Relaxed structures: In(101) on MoN-ended MoN(11−20) (δ-MoN structure)

The metal film is strained to fit the substrate, and the learned potential PET-MAD placed it. DFT then relaxed the substrate's upper half and the film's two nearest planes, with the rest of the film rigid.

The strained film alone (24 In atoms), relaxed in r2SCAN+rVV10:
24
Lattice="0 5.6299 0 -9.9133 0 0 0 0 29.7909" pbc="T T F"
In -4.095 1.437 15.883
In -7.389 1.469 15.878
In -0.826 1.496 15.873
In -9.061 4.28 15.874
In -5.792 4.255 15.883
In -2.488 4.315 15.872
In -2.48 4.154 18.85
In -7.445 1.336 18.859
In -4.141 1.336 18.865
In -0.833 1.35 18.866
In -5.782 4.148 18.865
In -9.092 4.166 18.866
In -9.071 2.387 21.621
In -5.767 2.387 21.621
In -2.462 2.387 21.621
In -7.419 5.202 21.621
In -4.115 5.202 21.621
In -0.81 5.202 21.621
In -9.232 0.419 24.32
In -5.927 0.419 24.32
In -2.623 0.419 24.32
In -7.58 3.234 24.32
In -4.275 3.234 24.32
In -0.971 3.234 24.32

The substrate's slab alone (24 Mo and 24 N atoms), relaxed in r2SCAN+rVV10:
48
Lattice="0 5.6299 0 -9.9133 0 0 0 0 29.7909" pbc="T T F"
N -7.59 1.477 5.5
N -2.324 4.293 5.5
Mo -7.416 0.028 6.699
Mo -2.439 0.037 6.731
N -3.948 1.352 6.703
Mo -2.496 2.845 6.699
Mo -7.475 2.851 6.731
N -5.965 4.165 6.704
N -0.991 1.43 6.777
N -8.922 4.245 6.776
Mo -9.874 0.001 8.04
Mo -4.79 2.734 7.994
Mo -0.04 2.817 8.04
Mo -5.123 5.549 7.994
N -6.64 1.51 8.051
N -3.273 4.325 8.051
Mo -2.546 2.806 9.38
Mo -7.367 5.621 9.38
N -9.088 1.361 9.497
N -4.131 1.361 9.498
N -5.782 4.176 9.498
N -0.826 4.176 9.497
Mo -7.503 2.806 9.615
Mo -2.41 5.621 9.615
Mo -4.99 0.022 10.923
Mo -0.093 0.042 10.879
N -6.615 1.375 10.907
N -1.662 1.542 10.905
Mo -4.924 2.837 10.923
Mo -9.82 2.857 10.879
N -3.298 4.19 10.907
N -8.251 4.356 10.905
Mo -2.44 0.017 12.328
N -9.064 1.332 12.337
N -4.076 1.37 12.326
Mo -7.473 2.832 12.328
N -0.849 4.147 12.337
N -5.837 4.185 12.326
Mo -7.399 0.002 12.539
Mo -2.514 2.817 12.539
Mo -5.088 0.071 13.542
Mo -0.161 0.099 13.528
Mo -9.752 2.913 13.528
Mo -4.825 2.886 13.542
N -6.493 1.493 13.673
N -1.54 1.49 13.708
N -8.373 4.305 13.709
N -3.42 4.308 13.674

The strained film alone (24 In atoms), relaxed in r2SCAN+rVV10:
24
Lattice="0 5.6299 0 -9.9133 0 0 0 0 29.7909" pbc="T T F"
In -7.178 2.792 15.753
In -3.874 2.792 15.753
In -0.569 2.792 15.753
In -8.831 5.607 15.753
In -5.526 5.607 15.753
In -2.222 5.607 15.753
In -7.255 0.908 18.484
In -3.951 0.908 18.484
In -0.646 0.908 18.484
In -8.907 3.723 18.484
In -5.603 3.723 18.484
In -2.298 3.723 18.484
In -9.076 1.739 21.207
In -5.771 1.739 21.207
In -2.467 1.739 21.207
In -7.423 4.554 21.207
In -4.119 4.554 21.207
In -0.815 4.554 21.207
In -7.584 2.586 23.906
In -4.279 2.586 23.906
In -0.975 2.586 23.906
In -9.236 5.401 23.906
In -5.932 5.401 23.906
In -2.627 5.401 23.906
